Relaxed structures from a DFT study of these cases:
- a 2-atom Sn cluster on Ru(0001), with a quarter layer of O in hcp hollows (2×2)
- a single Sn adatom on Ru(0001), with a quarter layer of O in hcp hollows (2×2)
- a 3-atom Sn cluster on Ru(0001), with a quarter layer of O in hcp hollows (2×2)
- a 4-atom Sn cluster on Ru(0001), with a quarter layer of O in hcp hollows (2×2)
- a 5-atom Sn cluster on Ru(0001), with a quarter layer of O in hcp hollows (2×2)
- a 6-atom Sn cluster on Ru(0001), with a quarter layer of O in hcp hollows (2×2)

They can include metastable forms and reference structures, such as a clean host or a free molecule. Learned potentials proposed many of the starting structures, and made any amorphous part.

A slab (O4Ru64Sn5), relaxed in r2SCAN+rVV10 with the first 32 atoms held:
73
Lattice="10.788 0 0 -5.394 9.3427 0 0 0 26" pbc="T T F"
Ru -0.004 1.56 2
Ru 2.693 1.56 2
Ru 5.39 1.56 2
Ru 8.087 1.56 2
Ru -1.353 3.896 2
Ru 1.344 3.896 2
Ru 4.041 3.896 2
Ru 6.738 3.896 2
Ru -2.701 6.231 2
Ru -0.004 6.231 2
Ru 2.693 6.231 2
Ru 5.39 6.231 2
Ru -4.05 8.567 2
Ru -1.353 8.567 2
Ru 1.344 8.567 2
Ru 4.041 8.567 2
Ru 1.344 0.781 4.126
Ru 4.041 0.781 4.126
Ru 6.738 0.781 4.126
Ru 9.435 0.781 4.126
Ru -0.004 3.117 4.126
Ru 2.693 3.117 4.126
Ru 5.39 3.117 4.126
Ru 8.087 3.117 4.126
Ru -1.353 5.453 4.126
Ru 1.344 5.453 4.126
Ru 4.041 5.453 4.126
Ru 6.738 5.453 4.126
Ru -2.701 7.788 4.126
Ru -0.004 7.788 4.126
Ru 2.693 7.788 4.126
Ru 5.39 7.788 4.126
Ru -0.01 1.56 6.207
Ru -1.339 3.9 6.231
Ru 1.331 3.904 6.244
Ru 6.709 3.908 6.246
Ru -2.709 6.231 6.207
Ru -0.002 6.205 6.232
Ru 2.693 6.235 6.209
Ru 1.369 8.586 6.232
Ru 2.695 1.541 6.265
Ru 8.081 1.533 6.256
Ru 5.382 1.558 6.256
Ru 4.06 3.909 6.263
Ru 5.386 6.225 6.289
Ru -4.045 8.578 6.279
Ru -1.376 8.579 6.256
Ru 4.03 8.57 6.287
Ru 8.091 3.12 8.248
Ru 2.689 3.123 8.264
Ru -0.009 3.227 8.323
Ru -1.27 5.387 8.312
Ru 1.258 5.397 8.331
Ru 0.004 7.788 8.287
Ru 6.804 0.738 8.365
Ru 1.394 0.804 8.401
Ru 3.98 0.757 8.375
Ru 9.369 0.782 8.392
Ru 5.394 3.193 8.356
Ru 4.08 5.4 8.421
Ru 6.705 5.391 8.374
Ru -2.691 7.831 8.402
Ru 2.654 7.828 8.379
Ru 5.402 7.788 8.429
O 5.396 1.585 9.514
O -0.051 1.731 9.533
O 2.573 6.151 9.536
O -2.606 6.071 9.601
Sn 5.455 6 10.695
Sn -0.982 7.371 10.659
Sn 3.727 8.69 10.684
Sn -3.86 8.881 10.674
Sn -3.19 6.957 12.695

A slab (O4Ru64Sn5), relaxed in r2SCAN+rVV10 with the first 32 atoms held:
73
Lattice="10.788 0 0 -5.394 9.3427 0 0 0 26" pbc="T T F"
Ru -0.004 1.56 2
Ru 2.693 1.56 2
Ru 5.39 1.56 2
Ru 8.087 1.56 2
Ru -1.353 3.896 2
Ru 1.344 3.896 2
Ru 4.041 3.896 2
Ru 6.738 3.896 2
Ru -2.701 6.231 2
Ru -0.004 6.231 2
Ru 2.693 6.231 2
Ru 5.39 6.231 2
Ru -4.05 8.567 2
Ru -1.353 8.567 2
Ru 1.344 8.567 2
Ru 4.041 8.567 2
Ru 1.344 0.781 4.126
Ru 4.041 0.781 4.126
Ru 6.738 0.781 4.126
Ru 9.435 0.781 4.126
Ru -0.004 3.117 4.126
Ru 2.693 3.117 4.126
Ru 5.39 3.117 4.126
Ru 8.087 3.117 4.126
Ru -1.353 5.453 4.126
Ru 1.344 5.453 4.126
Ru 4.041 5.453 4.126
Ru 6.738 5.453 4.126
Ru -2.701 7.788 4.126
Ru -0.004 7.788 4.126
Ru 2.693 7.788 4.126
Ru 5.39 7.788 4.126
Ru 8.088 1.539 6.243
Ru -0.004 1.562 6.195
Ru 5.39 1.565 6.225
Ru 1.322 3.91 6.243
Ru 6.711 3.9 6.249
Ru -2.7 6.235 6.23
Ru -0.011 6.196 6.224
Ru 2.698 6.23 6.203
Ru 1.379 8.582 6.242
Ru 2.691 1.543 6.274
Ru -1.337 3.913 6.253
Ru 4.066 3.903 6.273
Ru 5.394 6.209 6.262
Ru -4.024 8.573 6.286
Ru -1.368 8.575 6.266
Ru 4.032 8.573 6.253
Ru 6.847 0.735 8.346
Ru 9.357 0.73 8.341
Ru 2.67 3.135 8.333
Ru 8.084 3.111 8.253
Ru 0.017 7.771 8.271
Ru 5.388 7.785 8.277
Ru 1.363 0.764 8.401
Ru 3.996 0.761 8.427
Ru -0.033 3.163 8.374
Ru 5.405 3.208 8.409
Ru -1.277 5.407 8.366
Ru 4.133 5.427 8.376
Ru 6.662 5.406 8.354
Ru 1.307 5.469 8.351
Ru -2.696 7.825 8.431
Ru 2.716 7.88 8.354
O -0.128 1.529 9.547
O -2.716 6.115 9.526
O 2.787 6.304 9.539
O 5.581 1.582 9.616
Sn 3.731 2.995 10.71
Sn 0.839 4.233 10.651
Sn 0.051 8.673 10.663
Sn -3.014 9.293 10.674
Sn 4.103 0.9 12.8

A slab (O4Ru64Sn5), relaxed in RPBE with the first 32 atoms held:
73
Lattice="10.788 0 0 -5.394 9.3427 0 0 0 26" pbc="T T F"
Ru -0.004 1.56 2
Ru 2.693 1.56 2
Ru 5.39 1.56 2
Ru 8.087 1.56 2
Ru -1.353 3.896 2
Ru 1.344 3.896 2
Ru 4.041 3.896 2
Ru 6.738 3.896 2
Ru -2.701 6.231 2
Ru -0.004 6.231 2
Ru 2.693 6.231 2
Ru 5.39 6.231 2
Ru -4.05 8.567 2
Ru -1.353 8.567 2
Ru 1.344 8.567 2
Ru 4.041 8.567 2
Ru 1.344 0.781 4.126
Ru 4.041 0.781 4.126
Ru 6.738 0.781 4.126
Ru 9.435 0.781 4.126
Ru -0.004 3.117 4.126
Ru 2.693 3.117 4.126
Ru 5.39 3.117 4.126
Ru 8.087 3.117 4.126
Ru -1.353 5.453 4.126
Ru 1.344 5.453 4.126
Ru 4.041 5.453 4.126
Ru 6.738 5.453 4.126
Ru -2.701 7.788 4.126
Ru -0.004 7.788 4.126
Ru 2.693 7.788 4.126
Ru 5.39 7.788 4.126
Ru -0.011 1.555 6.245
Ru 5.397 1.555 6.245
Ru -2.701 6.234 6.219
Ru 2.693 1.549 6.293
Ru 8.087 1.554 6.345
Ru -1.351 3.897 6.322
Ru 1.328 3.902 6.307
Ru 4.058 3.902 6.307
Ru 6.737 3.897 6.322
Ru 0 6.216 6.286
Ru 2.693 6.232 6.274
Ru 5.386 6.216 6.286
Ru -4.041 8.573 6.283
Ru -1.361 8.573 6.283
Ru 1.354 8.571 6.322
Ru 4.032 8.571 6.322
Ru 2.693 3.113 8.347
Ru 1.422 0.739 8.426
Ru 3.964 0.739 8.426
Ru -0.012 7.781 8.396
Ru 5.398 7.781 8.396
Ru -2.701 7.862 8.426
Ru 8.087 3.144 8.511
Ru 0.022 3.151 8.469
Ru 5.364 3.15 8.469
Ru 1.285 5.404 8.461
Ru 4.101 5.404 8.461
Ru -1.33 5.476 8.453
Ru 6.716 5.476 8.453
Ru 6.753 0.768 8.56
Ru 9.421 0.768 8.56
Ru 2.693 7.801 8.552
O 0.186 1.563 9.724
O 5.2 1.563 9.724
O 2.693 6.045 9.727
O -2.701 6.361 9.728
Sn -0.731 4.34 10.821
Sn 6.112 4.342 10.821
Sn 1.058 8.32 10.835
Sn 4.328 8.32 10.835
Sn 8.087 1.681 10.905

A slab (O4Ru64Sn5), relaxed in PBEsol with the first 32 atoms held:
73
Lattice="10.788 0 0 -5.394 9.3427 0 0 0 26" pbc="T T F"
Ru -0.004 1.56 2
Ru 2.693 1.56 2
Ru 5.39 1.56 2
Ru 8.087 1.56 2
Ru -1.353 3.896 2
Ru 1.344 3.896 2
Ru 4.041 3.896 2
Ru 6.738 3.896 2
Ru -2.701 6.231 2
Ru -0.004 6.231 2
Ru 2.693 6.231 2
Ru 5.39 6.231 2
Ru -4.05 8.567 2
Ru -1.353 8.567 2
Ru 1.344 8.567 2
Ru 4.041 8.567 2
Ru 1.344 0.781 4.126
Ru 4.041 0.781 4.126
Ru 6.738 0.781 4.126
Ru 9.435 0.781 4.126
Ru -0.004 3.117 4.126
Ru 2.693 3.117 4.126
Ru 5.39 3.117 4.126
Ru 8.087 3.117 4.126
Ru -1.353 5.453 4.126
Ru 1.344 5.453 4.126
Ru 4.041 5.453 4.126
Ru 6.738 5.453 4.126
Ru -2.701 7.788 4.126
Ru -0.004 7.788 4.126
Ru 2.693 7.788 4.126
Ru 5.39 7.788 4.126
Ru 2.693 1.549 6.242
Ru -0.009 1.558 6.202
Ru 5.396 1.558 6.202
Ru 1.327 3.903 6.248
Ru 4.06 3.902 6.248
Ru -2.7 6.232 6.181
Ru 0.002 6.21 6.229
Ru 2.694 6.228 6.229
Ru 5.385 6.21 6.229
Ru -4.037 8.578 6.23
Ru -1.364 8.578 6.231
Ru 8.088 1.547 6.273
Ru -1.348 3.897 6.264
Ru 6.735 3.897 6.264
Ru 1.356 8.571 6.254
Ru 4.031 8.572 6.254
Ru 1.426 0.735 8.324
Ru 3.961 0.736 8.324
Ru 2.693 3.115 8.253
Ru 1.272 5.399 8.347
Ru 4.115 5.399 8.347
Ru -1.316 5.47 8.346
Ru 6.703 5.47 8.346
Ru -0.017 7.777 8.285
Ru 5.404 7.776 8.285
Ru -2.7 7.874 8.322
Ru 6.756 0.759 8.424
Ru 9.42 0.759 8.425
Ru 8.088 3.132 8.397
Ru 0.021 3.158 8.367
Ru 5.366 3.158 8.367
Ru 2.694 7.806 8.408
O 2.694 6.059 9.54
O 0.158 1.558 9.555
O 5.23 1.558 9.555
O -2.7 6.354 9.551
Sn 1.09 8.31 10.638
Sn 4.298 8.311 10.638
Sn 8.088 1.59 10.719
Sn -0.969 4.21 10.66
Sn 6.355 4.211 10.66

A slab (O4Ru64Sn5), relaxed in RPBE with the first 32 atoms held:
73
Lattice="10.788 0 0 -5.394 9.3427 0 0 0 26" pbc="T T F"
Ru -0.004 1.56 2
Ru 2.693 1.56 2
Ru 5.39 1.56 2
Ru 8.087 1.56 2
Ru -1.353 3.896 2
Ru 1.344 3.896 2
Ru 4.041 3.896 2
Ru 6.738 3.896 2
Ru -2.701 6.231 2
Ru -0.004 6.231 2
Ru 2.693 6.231 2
Ru 5.39 6.231 2
Ru -4.05 8.567 2
Ru -1.353 8.567 2
Ru 1.344 8.567 2
Ru 4.041 8.567 2
Ru 1.344 0.781 4.126
Ru 4.041 0.781 4.126
Ru 6.738 0.781 4.126
Ru 9.435 0.781 4.126
Ru -0.004 3.117 4.126
Ru 2.693 3.117 4.126
Ru 5.39 3.117 4.126
Ru 8.087 3.117 4.126
Ru -1.353 5.453 4.126
Ru 1.344 5.453 4.126
Ru 4.041 5.453 4.126
Ru 6.738 5.453 4.126
Ru -2.701 7.788 4.126
Ru -0.004 7.788 4.126
Ru 2.693 7.788 4.126
Ru 5.39 7.788 4.126
Ru -0.008 1.558 6.246
Ru -2.709 6.233 6.25
Ru 2.695 6.234 6.247
Ru 2.694 1.542 6.319
Ru 8.082 1.536 6.309
Ru 5.383 1.557 6.294
Ru -1.342 3.9 6.278
Ru 1.334 3.903 6.289
Ru 4.056 3.907 6.314
Ru 6.713 3.908 6.299
Ru 0 6.21 6.279
Ru -4.048 8.573 6.343
Ru -1.374 8.576 6.311
Ru 1.367 8.582 6.285
Ru 4.034 8.569 6.348
Ru 5.387 6.23 6.352
Ru 8.09 3.12 8.335
Ru 2.687 3.122 8.351
Ru -0.008 3.215 8.409
Ru 5.392 3.179 8.449
Ru -1.281 5.394 8.4
Ru 1.27 5.402 8.418
Ru 0.004 7.788 8.38
Ru 6.792 0.748 8.46
Ru 1.39 0.804 8.511
Ru 3.996 0.767 8.473
Ru 9.379 0.789 8.492
Ru 4.072 5.399 8.52
Ru 6.71 5.397 8.481
Ru -2.688 7.821 8.517
Ru 2.656 7.818 8.481
Ru 5.397 7.788 8.539
O 5.401 1.593 9.681
O -0.052 1.746 9.69
O 2.572 6.141 9.691
O -2.599 6.045 9.755
Sn -0.917 7.428 10.828
Sn -3.858 8.903 10.85
Sn 5.443 5.98 10.882
Sn 3.657 8.736 10.851
Sn -3.12 6.979 12.933

A slab (O4Ru64Sn5), relaxed in PBEsol with the first 32 atoms held:
73
Lattice="10.788 0 0 -5.394 9.3427 0 0 0 26" pbc="T T F"
Ru -0.004 1.56 2
Ru 2.693 1.56 2
Ru 5.39 1.56 2
Ru 8.087 1.56 2
Ru -1.353 3.896 2
Ru 1.344 3.896 2
Ru 4.041 3.896 2
Ru 6.738 3.896 2
Ru -2.701 6.231 2
Ru -0.004 6.231 2
Ru 2.693 6.231 2
Ru 5.39 6.231 2
Ru -4.05 8.567 2
Ru -1.353 8.567 2
Ru 1.344 8.567 2
Ru 4.041 8.567 2
Ru 1.344 0.781 4.126
Ru 4.041 0.781 4.126
Ru 6.738 0.781 4.126
Ru 9.435 0.781 4.126
Ru -0.004 3.117 4.126
Ru 2.693 3.117 4.126
Ru 5.39 3.117 4.126
Ru 8.087 3.117 4.126
Ru -1.353 5.453 4.126
Ru 1.344 5.453 4.126
Ru 4.041 5.453 4.126
Ru 6.738 5.453 4.126
Ru -2.701 7.788 4.126
Ru -0.004 7.788 4.126
Ru 2.693 7.788 4.126
Ru 5.39 7.788 4.126
Ru 8.081 1.535 6.25
Ru -0.009 1.56 6.202
Ru 5.384 1.556 6.245
Ru -1.34 3.901 6.227
Ru 1.332 3.904 6.238
Ru 6.711 3.906 6.24
Ru -2.708 6.231 6.201
Ru -0.002 6.205 6.227
Ru 2.692 6.234 6.204
Ru -1.375 8.578 6.249
Ru 1.369 8.585 6.227
Ru 2.696 1.543 6.258
Ru 4.058 3.907 6.255
Ru 5.386 6.226 6.276
Ru -4.045 8.577 6.268
Ru 4.031 8.57 6.276
Ru 8.092 3.121 8.241
Ru 2.688 3.123 8.255
Ru -0.007 3.221 8.311
Ru 5.393 3.187 8.342
Ru -1.276 5.392 8.308
Ru 1.266 5.4 8.32
Ru 0.006 7.789 8.274
Ru 6.801 0.742 8.352
Ru 1.393 0.805 8.38
Ru 3.985 0.759 8.366
Ru 9.374 0.784 8.374
Ru 4.076 5.401 8.398
Ru 6.707 5.391 8.354
Ru -2.692 7.825 8.383
Ru 2.656 7.825 8.364
Ru 5.403 7.787 8.404
O 5.399 1.586 9.5
O -0.045 1.72 9.517
O 2.585 6.155 9.521
O -2.627 6.072 9.583
Sn -0.981 7.404 10.637
Sn -3.874 8.874 10.645
Sn 5.451 6 10.666
Sn 3.736 8.69 10.659
Sn -3.186 6.943 12.649

A slab (O4Ru64Sn6), relaxed in r2SCAN+rVV10 with the first 32 atoms held:
74
Lattice="10.788 0 0 -5.394 9.3427 0 0 0 26" pbc="T T F"
Ru -0.004 1.56 2
Ru 2.693 1.56 2
Ru 5.39 1.56 2
Ru 8.087 1.56 2
Ru -1.353 3.896 2
Ru 1.344 3.896 2
Ru 4.041 3.896 2
Ru 6.738 3.896 2
Ru -2.701 6.231 2
Ru -0.004 6.231 2
Ru 2.693 6.231 2
Ru 5.39 6.231 2
Ru -4.05 8.567 2
Ru -1.353 8.567 2
Ru 1.344 8.567 2
Ru 4.041 8.567 2
Ru 1.344 0.781 4.126
Ru 4.041 0.781 4.126
Ru 6.738 0.781 4.126
Ru 9.435 0.781 4.126
Ru -0.004 3.117 4.126
Ru 2.693 3.117 4.126
Ru 5.39 3.117 4.126
Ru 8.087 3.117 4.126
Ru -1.353 5.453 4.126
Ru 1.344 5.453 4.126
Ru 4.041 5.453 4.126
Ru 6.738 5.453 4.126
Ru -2.701 7.788 4.126
Ru -0.004 7.788 4.126
Ru 2.693 7.788 4.126
Ru 5.39 7.788 4.126
Ru 0 1.564 6.222
Ru 5.392 1.56 6.188
Ru 8.086 1.552 6.235
Ru 6.722 3.904 6.231
Ru -2.706 6.234 6.23
Ru 2.69 6.231 6.204
Ru 5.386 6.207 6.223
Ru -1.376 8.581 6.221
Ru 1.355 8.569 6.235
Ru 4.026 8.578 6.226
Ru 2.696 1.552 6.277
Ru -1.339 3.904 6.265
Ru 1.334 3.904 6.28
Ru 4.043 3.895 6.276
Ru -0.008 6.22 6.256
Ru -4.042 8.581 6.266
Ru 6.828 0.73 8.328
Ru 9.353 0.738 8.328
Ru 8.07 3.118 8.296
Ru 6.661 5.421 8.349
Ru -0.015 7.809 8.29
Ru 5.37 7.773 8.277
Ru 2.7 7.892 8.332
Ru 4.038 0.741 8.363
Ru 1.383 0.753 8.436
Ru 2.705 3.117 8.421
Ru -0.016 3.157 8.442
Ru 5.419 3.151 8.367
Ru -1.336 5.443 8.432
Ru 1.314 5.454 8.434
Ru 4.098 5.455 8.371
Ru -2.692 7.845 8.377
O -0.123 1.468 9.579
O 5.524 1.499 9.55
O -2.831 6.253 9.62
O 2.769 6.376 9.556
Sn -4.37 8.255 10.636
Sn 2.948 1.273 10.742
Sn -1.705 3.803 10.668
Sn 1.364 3.935 10.744
Sn 4.569 4.161 10.696
Sn -0.097 6.632 10.657

A slab (O4Ru64Sn6), relaxed in r2SCAN+rVV10 with the first 32 atoms held:
74
Lattice="10.788 0 0 -5.394 9.3427 0 0 0 26" pbc="T T F"
Ru -0.004 1.56 2
Ru 2.693 1.56 2
Ru 5.39 1.56 2
Ru 8.087 1.56 2
Ru -1.353 3.896 2
Ru 1.344 3.896 2
Ru 4.041 3.896 2
Ru 6.738 3.896 2
Ru -2.701 6.231 2
Ru -0.004 6.231 2
Ru 2.693 6.231 2
Ru 5.39 6.231 2
Ru -4.05 8.567 2
Ru -1.353 8.567 2
Ru 1.344 8.567 2
Ru 4.041 8.567 2
Ru 1.344 0.781 4.126
Ru 4.041 0.781 4.126
Ru 6.738 0.781 4.126
Ru 9.435 0.781 4.126
Ru -0.004 3.117 4.126
Ru 2.693 3.117 4.126
Ru 5.39 3.117 4.126
Ru 8.087 3.117 4.126
Ru -1.353 5.453 4.126
Ru 1.344 5.453 4.126
Ru 4.041 5.453 4.126
Ru 6.738 5.453 4.126
Ru -2.701 7.788 4.126
Ru -0.004 7.788 4.126
Ru 2.693 7.788 4.126
Ru 5.39 7.788 4.126
Ru 2.692 1.539 6.23
Ru -0.013 1.563 6.216
Ru 5.386 1.563 6.218
Ru 4.061 3.908 6.23
Ru -2.712 6.239 6.208
Ru -0.01 6.197 6.226
Ru 2.688 6.235 6.222
Ru 5.392 6.21 6.243
Ru -4.035 8.571 6.239
Ru -1.375 8.579 6.243
Ru 8.088 1.543 6.279
Ru -1.339 3.912 6.265
Ru 1.334 3.902 6.264
Ru 6.736 3.902 6.274
Ru 1.357 8.581 6.257
Ru 4.02 8.577 6.267
Ru 1.419 0.736 8.325
Ru 3.935 0.738 8.34
Ru 2.715 3.106 8.269
Ru 5.377 3.225 8.35
Ru 4.111 5.401 8.339
Ru -0.021 7.77 8.281
Ru 5.393 7.78 8.287
Ru -2.711 7.89 8.344
Ru 6.748 0.768 8.436
Ru 8.09 3.13 8.361
Ru 0.008 3.176 8.432
Ru 1.288 5.431 8.381
Ru 6.649 5.411 8.355
Ru -1.33 5.463 8.361
Ru 2.682 7.819 8.434
Ru 9.4 0.75 8.45
O 5.219 1.648 9.526
O -2.812 6.318 9.522
O 0.133 1.51 9.584
O 2.751 6.118 9.608
Sn 8.027 1.753 10.645
Sn 1.801 3.746 10.627
Sn 0.949 8.31 10.603
Sn 4.36 8.321 10.618
Sn -1.142 4.348 10.752
Sn 2.629 9.174 12.831

A slab (O4Ru64Sn6), relaxed in r2SCAN+rVV10 with the first 32 atoms held:
74
Lattice="10.788 0 0 -5.394 9.3427 0 0 0 26" pbc="T T F"
Ru -0.004 1.56 2
Ru 2.693 1.56 2
Ru 5.39 1.56 2
Ru 8.087 1.56 2
Ru -1.353 3.896 2
Ru 1.344 3.896 2
Ru 4.041 3.896 2
Ru 6.738 3.896 2
Ru -2.701 6.231 2
Ru -0.004 6.231 2
Ru 2.693 6.231 2
Ru 5.39 6.231 2
Ru -4.05 8.567 2
Ru -1.353 8.567 2
Ru 1.344 8.567 2
Ru 4.041 8.567 2
Ru 1.344 0.781 4.126
Ru 4.041 0.781 4.126
Ru 6.738 0.781 4.126
Ru 9.435 0.781 4.126
Ru -0.004 3.117 4.126
Ru 2.693 3.117 4.126
Ru 5.39 3.117 4.126
Ru 8.087 3.117 4.126
Ru -1.353 5.453 4.126
Ru 1.344 5.453 4.126
Ru 4.041 5.453 4.126
Ru 6.738 5.453 4.126
Ru -2.701 7.788 4.126
Ru -0.004 7.788 4.126
Ru 2.693 7.788 4.126
Ru 5.39 7.788 4.126
Ru -0.008 1.555 6.226
Ru 5.383 1.555 6.218
Ru -1.333 3.909 6.227
Ru 1.325 3.907 6.246
Ru 4.051 3.909 6.234
Ru 6.722 3.911 6.23
Ru -2.699 6.231 6.219
Ru 2.695 6.223 6.208
Ru 5.388 6.206 6.242
Ru 4.012 8.58 6.23
Ru 2.691 1.536 6.266
Ru 8.085 1.547 6.255
Ru -0.002 6.225 6.275
Ru -4.031 8.572 6.259
Ru -1.367 8.58 6.279
Ru 1.364 8.567 6.251
Ru 2.691 3.124 8.288
Ru 8.086 3.132 8.267
Ru -0.019 3.208 8.343
Ru 5.389 3.215 8.319
Ru 4.122 5.395 8.344
Ru 6.648 5.393 8.339
Ru 5.368 7.784 8.282
Ru 9.368 0.747 8.381
Ru 1.365 0.758 8.435
Ru 6.798 0.752 8.401
Ru -1.27 5.387 8.35
Ru 1.262 5.394 8.357
Ru -2.701 7.812 8.442
Ru 0.013 7.788 8.357
Ru 2.717 7.808 8.354
Ru 3.999 0.769 8.461
O -2.716 6.048 9.528
O 2.709 6.097 9.52
O -0.107 1.653 9.574
O 5.441 1.728 9.624
Sn 2.627 1.956 10.617
Sn -4.457 8.362 10.604
Sn -1.192 8.416 10.649
Sn 7.571 2.231 10.666
Sn 1.884 8.55 10.746
Sn 2.535 0.033 12.832

A slab (O4Ru64Sn6), relaxed in RPBE with the first 32 atoms held:
74
Lattice="10.788 0 0 -5.394 9.3427 0 0 0 26" pbc="T T F"
Ru -0.004 1.56 2
Ru 2.693 1.56 2
Ru 5.39 1.56 2
Ru 8.087 1.56 2
Ru -1.353 3.896 2
Ru 1.344 3.896 2
Ru 4.041 3.896 2
Ru 6.738 3.896 2
Ru -2.701 6.231 2
Ru -0.004 6.231 2
Ru 2.693 6.231 2
Ru 5.39 6.231 2
Ru -4.05 8.567 2
Ru -1.353 8.567 2
Ru 1.344 8.567 2
Ru 4.041 8.567 2
Ru 1.344 0.781 4.126
Ru 4.041 0.781 4.126
Ru 6.738 0.781 4.126
Ru 9.435 0.781 4.126
Ru -0.004 3.117 4.126
Ru 2.693 3.117 4.126
Ru 5.39 3.117 4.126
Ru 8.087 3.117 4.126
Ru -1.353 5.453 4.126
Ru 1.344 5.453 4.126
Ru 4.041 5.453 4.126
Ru 6.738 5.453 4.126
Ru -2.701 7.788 4.126
Ru -0.004 7.788 4.126
Ru 2.693 7.788 4.126
Ru 5.39 7.788 4.126
Ru 5.392 1.557 6.225
Ru 2.688 6.231 6.242
Ru 0 1.564 6.263
Ru 2.696 1.555 6.323
Ru 8.086 1.556 6.283
Ru -1.343 3.903 6.319
Ru 1.342 3.898 6.331
Ru 4.041 3.894 6.318
Ru 6.728 3.902 6.291
Ru -2.703 6.233 6.26
Ru -0.004 6.223 6.31
Ru 5.388 6.21 6.281
Ru -4.045 8.577 6.316
Ru -1.368 8.578 6.272
Ru 1.353 8.568 6.283
Ru 4.031 8.573 6.274
Ru 6.814 0.741 8.42
Ru 9.366 0.742 8.421
Ru 8.079 3.115 8.397
Ru -0.009 7.806 8.386
Ru 5.375 7.776 8.374
Ru 2.703 7.875 8.424
Ru 1.38 0.751 8.541
Ru 4.054 0.751 8.455
Ru 2.704 3.107 8.501
Ru 5.41 3.13 8.454
Ru -0.011 3.15 8.549
Ru -1.337 5.449 8.544
Ru 6.688 5.434 8.474
Ru 1.331 5.456 8.54
Ru 4.081 5.453 8.457
Ru -2.69 7.825 8.465
O -0.127 1.458 9.738
O 5.534 1.503 9.724
O 2.786 6.388 9.719
O -2.793 6.281 9.797
Sn -1.702 3.78 10.836
Sn 5.107 4.467 10.8
Sn -0.072 6.676 10.825
Sn -4.4 8.28 10.795
Sn 3.039 1.291 10.914
Sn 1.436 3.946 10.897

A slab (O4Ru64Sn6), relaxed in PBEsol with the first 32 atoms held:
74
Lattice="10.788 0 0 -5.394 9.3427 0 0 0 26" pbc="T T F"
Ru -0.004 1.56 2
Ru 2.693 1.56 2
Ru 5.39 1.56 2
Ru 8.087 1.56 2
Ru -1.353 3.896 2
Ru 1.344 3.896 2
Ru 4.041 3.896 2
Ru 6.738 3.896 2
Ru -2.701 6.231 2
Ru -0.004 6.231 2
Ru 2.693 6.231 2
Ru 5.39 6.231 2
Ru -4.05 8.567 2
Ru -1.353 8.567 2
Ru 1.344 8.567 2
Ru 4.041 8.567 2
Ru 1.344 0.781 4.126
Ru 4.041 0.781 4.126
Ru 6.738 0.781 4.126
Ru 9.435 0.781 4.126
Ru -0.004 3.117 4.126
Ru 2.693 3.117 4.126
Ru 5.39 3.117 4.126
Ru 8.087 3.117 4.126
Ru -1.353 5.453 4.126
Ru 1.344 5.453 4.126
Ru 4.041 5.453 4.126
Ru 6.738 5.453 4.126
Ru -2.701 7.788 4.126
Ru -0.004 7.788 4.126
Ru 2.693 7.788 4.126
Ru 5.39 7.788 4.126
Ru 8.089 1.55 6.229
Ru 0.001 1.562 6.214
Ru 5.392 1.558 6.185
Ru 6.725 3.904 6.229
Ru -2.706 6.231 6.22
Ru -0.005 6.221 6.246
Ru 2.692 6.229 6.198
Ru 5.39 6.208 6.223
Ru -1.374 8.578 6.219
Ru 1.357 8.567 6.229
Ru 4.03 8.576 6.223
Ru 2.698 1.552 6.267
Ru -1.339 3.9 6.254
Ru 1.337 3.902 6.27
Ru 4.045 3.894 6.265
Ru -4.04 8.575 6.259
Ru 6.821 0.733 8.313
Ru 9.359 0.739 8.317
Ru 8.073 3.115 8.286
Ru 6.668 5.421 8.343
Ru -0.011 7.807 8.28
Ru 5.372 7.773 8.276
Ru 2.701 7.883 8.32
Ru 4.043 0.743 8.351
Ru 1.381 0.754 8.413
Ru 2.705 3.117 8.397
Ru 5.42 3.143 8.352
Ru -0.013 3.152 8.421
Ru -1.336 5.439 8.4
Ru 1.317 5.455 8.412
Ru 4.093 5.457 8.357
Ru -2.688 7.834 8.368
O 5.519 1.5 9.54
O 2.763 6.367 9.542
O -0.114 1.473 9.562
O -2.815 6.237 9.607
Sn -1.697 3.812 10.645
Sn -0.117 6.621 10.634
Sn -4.317 8.259 10.616
Sn 2.939 1.3 10.716
Sn 1.368 3.942 10.722
Sn 4.559 4.151 10.672
